Relaxed structures: P63/mmc Nd(0001) on Pna21 BeSiN2(100)

9 cells of Nd(0001) on 4 of BeSiN2(100), with [1-210] along [01-2]; the film is strained by +3.7% and −2.5% in the plane and −1.0% along its normal. The learned potential PET-MAD placed the film on the substrate, for up to three pairs of terminations. DFT then relaxed up to 6 Å on each side of the interface, with the rest of the substrate held and the rest of the film rigid, and the same atoms of each slab alone.

The interface (Be56N112Nd36Si56), relaxed in r2SCAN+rVV10:
260
Lattice="9.3444 5.7387 0 -9.3444 5.7387 0 0 0 40.32" pbc="T T F"
N -4.043 5.062 6.735
N 0.629 5.062 6.735
N 5.301 5.062 6.735
N 0.629 10.801 6.735
N 0.602 2.176 6.76
N -4.071 7.915 6.76
N 0.602 7.915 6.76
N 5.274 7.915 6.76
Si -2.449 2.17 6.969
Si 2.223 2.17 6.969
Be -7.171 5.041 6.957
Be -2.499 5.041 6.957
Be 2.174 5.041 6.957
Be 6.846 5.041 6.957
Si -2.449 7.908 6.969
Si 2.223 7.908 6.969
Be 0.018 0.682 7.378
N -1.71 3.613 7.397
N 2.963 3.613 7.397
Si -4.623 3.678 7.435
Si 0.049 3.678 7.435
Si 4.722 3.678 7.435
Be -4.654 6.421 7.378
Be 0.018 6.421 7.378
Be 4.69 6.421 7.378
N -1.71 9.351 7.397
Si 0.049 9.417 7.435
N 2.963 9.351 7.397
N -6.419 6.473 7.529
N -1.747 6.473 7.529
N 2.925 6.473 7.529
N 7.598 6.473 7.529
N 0.606 0.715 9.245
N -4.114 3.598 9.164
N 0.558 3.598 9.164
N 5.23 3.598 9.164
Si -7.014 6.448 9.215
Si -2.342 6.448 9.215
Si 2.331 6.448 9.215
Si 7.003 6.448 9.215
N -4.066 6.454 9.245
N 0.606 6.454 9.245
N 5.278 6.454 9.245
N 0.558 9.337 9.164
Be -2.369 3.599 9.275
Be 2.303 3.599 9.275
Be -2.369 9.338 9.275
Be 2.303 9.338 9.275
N -1.766 2.142 10.008
N 2.906 2.142 10.008
Be 0.014 2.16 9.991
N -6.407 5.03 9.985
Si -4.65 5.018 10.009
N -1.735 5.03 9.985
Si 0.022 5.018 10.009
N 2.938 5.03 9.985
Si 4.694 5.018 10.009
N 7.61 5.03 9.985
Be -4.658 7.899 9.991
N -1.766 7.88 10.008
Be 0.014 7.899 9.991
N 2.906 7.88 10.008
Be 4.686 7.899 9.991
Si 0.022 10.757 10.009
Si -2.333 2.152 11.656
N 0.59 2.169 11.684
Si 2.339 2.152 11.656
Be -7.007 5.02 11.667
N -4.108 5.003 11.655
Be -2.335 5.02 11.667
N 0.564 5.003 11.655
Be 2.338 5.02 11.667
N 5.236 5.003 11.655
Be 7.01 5.02 11.667
N -4.082 7.908 11.684
Si -2.333 7.891 11.656
N 0.59 7.908 11.684
Si 2.339 7.891 11.656
N 5.262 7.908 11.684
N 0.564 10.742 11.655
Be 0.002 0.719 12.488
Si -4.669 3.587 12.499
N -1.746 3.57 12.471
Si 0.003 3.587 12.499
N 2.926 3.57 12.471
Si 4.675 3.587 12.499
N -6.444 6.474 12.5
Be -4.671 6.457 12.488
N -1.772 6.474 12.5
Be 0.002 6.458 12.488
N 2.9 6.474 12.5
Be 4.674 6.457 12.488
N 7.572 6.474 12.5
N -1.746 9.309 12.471
Si 0.003 9.326 12.499
N 2.926 9.309 12.471
N -4.108 3.605 14.14
N 0.564 3.605 14.14
N 5.236 3.605 14.14
Si -7.005 6.456 14.14
Si -2.333 6.456 14.14
Si 2.339 6.456 14.14
Si 7.011 6.456 14.14
N 0.564 9.344 14.14
N 0.59 0.701 14.168
Be -2.335 3.588 14.152
Be 2.338 3.588 14.152
N -4.082 6.439 14.168
N 0.59 6.439 14.168
N 5.262 6.439 14.168
Be -2.335 9.327 14.152
Be 2.338 9.327 14.152
N -1.772 2.134 14.985
N 2.9 2.134 14.985
Be 0.002 2.151 14.973
N -6.418 5.038 14.956
Si -4.669 5.021 14.984
N -1.746 5.038 14.956
Si 0.003 5.021 14.984
N 2.926 5.038 14.956
Si 4.675 5.021 14.984
N 7.598 5.038 14.956
Be -4.671 7.889 14.973
N -1.772 7.873 14.985
Be 0.002 7.889 14.973
N 2.9 7.873 14.985
Be 4.674 7.889 14.973
Si 0.003 10.76 14.984
Si -2.333 2.152 16.625
Si 2.339 2.152 16.625
Be -7.007 5.02 16.637
N -4.108 5.003 16.625
Be -2.335 5.02 16.637
N 0.564 5.003 16.625
Be 2.338 5.02 16.637
N 5.236 5.003 16.625
Be 7.01 5.02 16.637
Si -2.333 7.891 16.625
Si 2.339 7.891 16.625
N 0.564 10.742 16.625
N 0.59 2.169 16.653
N -4.082 7.908 16.653
N 0.59 7.908 16.653
N 5.262 7.908 16.653
N -1.746 3.57 17.441
N 2.926 3.57 17.441
N -1.746 9.309 17.441
N 2.926 9.309 17.441
Be 0.002 0.719 17.457
Si -4.669 3.587 17.469
Si 0.003 3.587 17.469
Si 4.675 3.587 17.469
N -6.444 6.474 17.469
Be -4.671 6.457 17.457
N -1.772 6.474 17.469
Be 0.002 6.458 17.457
N 2.9 6.474 17.469
Be 4.674 6.457 17.457
N 7.572 6.474 17.469
Si 0.003 9.326 17.469
N 0.588 0.703 19.131
N -4.105 3.595 19.123
Be -2.333 3.582 19.134
N 0.57 3.595 19.098
Be 2.346 3.58 19.104
N 5.251 3.594 19.1
N -4.076 6.441 19.142
N 0.588 6.435 19.134
N 5.265 6.438 19.143
Si -7.003 6.463 19.107
Si -2.326 6.474 19.126
Si 2.342 6.457 19.103
Si 7.017 6.463 19.127
Be -2.328 9.322 19.145
N 0.567 9.336 19.111
Be 2.344 9.323 19.127
N 2.899 2.148 19.931
Be -0.009 2.178 19.93
N -6.411 5.04 19.909
Si -4.668 5.019 19.946
N -1.741 5.035 19.921
Si 0.007 4.999 19.928
N 2.936 5.021 19.879
Si 4.686 4.995 19.937
N 7.598 5.039 19.934
Be -4.668 7.912 19.934
Be -0.018 7.898 19.929
N 2.898 7.875 19.942
Be 4.656 7.886 19.912
Si -0.006 10.753 19.928
N -1.78 2.147 19.985
N -1.775 7.882 19.998
Be 2.344 5.025 21.528
N 0.575 2.216 21.611
Si 2.325 2.166 21.583
N -4.088 5.048 21.616
Be -2.268 5.045 21.598
N 0.572 5.021 21.567
N 5.257 5.007 21.58
Be -7.008 5.084 21.618
Si 2.347 7.847 21.614
N -4.081 7.938 21.643
N 0.592 7.899 21.638
N 0.574 10.795 21.571
Si -2.276 2.155 21.676
Be 7.015 5.051 21.719
Si -2.325 7.904 21.698
N 5.292 7.893 21.729
Be -0.117 0.787 22.053
Be -0.133 6.444 22.055
Be 4.536 6.428 22.067
Be -4.842 6.521 22.079
N 2.946 6.432 22.345
N 2.904 9.323 22.317
N 2.894 3.599 22.366
N -6.43 6.504 22.399
Si -4.715 3.623 22.495
N -1.754 3.611 22.489
N -1.716 6.484 22.481
N 7.636 6.49 22.513
N -1.698 9.329 22.492
Si 0.072 9.371 22.494
Si 0.046 3.646 22.601
Si 4.648 3.629 22.563
Nd -3.07 5.333 24.285
Nd 2.484 5.327 24.4
Nd 5.97 7.575 24.558
Nd 2.692 1.726 24.651
Nd 8.475 5.422 24.683
Nd 2.55 9.577 24.71
Nd -0.663 7.58 24.773
Nd 5.671 3.667 25.387
Nd -0.427 3.561 25.541
Nd 2.51 7.386 27.528
Nd -3.771 7.085 27.613
Nd -3.658 3.546 27.718
Nd 2.566 3.591 27.731
Nd -6.904 5.456 27.782
Nd 5.556 5.731 27.81
Nd -0.635 9.296 27.802
Nd -0.625 1.366 27.865
Nd -0.607 5.756 27.92
Nd -2.628 1.658 30.751
Nd -5.743 3.57 30.751
Nd 0.487 3.571 30.751
Nd -8.858 5.483 30.751
Nd -2.628 5.483 30.751
Nd 3.602 5.483 30.751
Nd -5.743 7.396 30.751
Nd 0.487 7.396 30.751
Nd -2.628 9.309 30.751
Nd 1.577 1.664 33.543
Nd -1.538 3.577 33.543
Nd 4.691 3.577 33.543
Nd -4.653 5.49 33.543
Nd 1.577 5.49 33.543
Nd 7.806 5.49 33.543
Nd -1.538 7.403 33.543
Nd 4.691 7.403 33.543
Nd 1.577 9.316 33.543

The strained slab of P63/mmc Nd(0001) alone (Nd36), relaxed in r2SCAN+rVV10:
36
Lattice="9.3444 5.7387 0 -9.3444 5.7387 0 0 0 22.4" pbc="T T F"
Nd -2.423 1.716 6.931
Nd -5.535 3.584 6.942
Nd 0.696 3.585 6.941
Nd -8.681 5.521 6.934
Nd -2.45 5.52 6.934
Nd 3.777 5.525 6.936
Nd -5.538 7.458 6.934
Nd 0.691 7.458 6.933
Nd -2.421 9.324 6.937
Nd -6.463 5.524 9.742
Nd -0.233 5.523 9.743
Nd 5.997 5.524 9.743
Nd -0.247 1.702 9.751
Nd -3.36 3.606 9.751
Nd 2.871 3.607 9.755
Nd -3.361 7.437 9.751
Nd 2.866 7.439 9.753
Nd -0.247 9.348 9.754
Nd 0.303 3.614 12.768
Nd -2.812 5.527 12.768
Nd 3.417 5.527 12.768
Nd -5.927 7.44 12.768
Nd 0.303 7.44 12.768
Nd 6.532 7.44 12.768
Nd -2.812 9.352 12.768
Nd 3.417 9.352 12.768
Nd 0.303 11.265 12.768
Nd 1.392 1.708 15.56
Nd -1.722 3.621 15.56
Nd 4.507 3.621 15.56
Nd -4.837 5.533 15.56
Nd 1.392 5.533 15.56
Nd 7.622 5.533 15.56
Nd -1.722 7.446 15.56
Nd 4.507 7.446 15.56
Nd 1.392 9.359 15.56
